Relaxed crystal structures

CuZnGaTe3 (C2221), relaxed in HSE06:
{"group": "C222_1", "cell": {"a": 18.16, "b": 6.101, "c": 6.084}, "sites": [["Ga", "4a", 0.0819, 0, 0], ["Cu", "4a", 0.4172, 0, 0], ["Zn", "4a", 0.7516, 0, 0], ["Te", "4b", 0, 0.7416, 0.25], ["Te", "8c", 0.1646, 0.2546, 0.2498]]}

CuZn2GaTe4 (P-42m), relaxed in HSE06:
{"group": "P-42m", "cell": {"a": 6.106, "c": 6.075}, "sites": [["Cu", "1a", 0, 0, 0], ["Ga", "1d", 0.5, 0.5, 0], ["Zn", "2f", 0.5, 0, 0.5], ["Te", "4n", 0.2456, 0.2456, 0.2448]]}

CuZn2GaTe4 (I-4), relaxed in HSE06:
{"group": "I-4", "cell": {"a": 6.096, "c": 12.197}, "sites": [["Cu", "2a", 0, 0, 0], ["Zn", "2b", 0, 0, 0.5], ["Zn", "2c", 0, 0.5, 0.25], ["Ga", "2d", 0, 0.5, 0.75], ["Te", "8g", 0.2476, 0.2437, 0.1226]]}

CuHgAlTe3 (C2221), relaxed in HSE06:
{"group": "C222_1", "cell": {"a": 18.664, "b": 6.228, "c": 6.195}, "sites": [["Al", "4a", 0.079, 0, 0], ["Cu", "4a", 0.4224, 0, 0], ["Hg", "4a", 0.7536, 0, 0], ["Te", "4b", 0, 0.7478, 0.25], ["Te", "8c", 0.1555, 0.2567, 0.247]]}
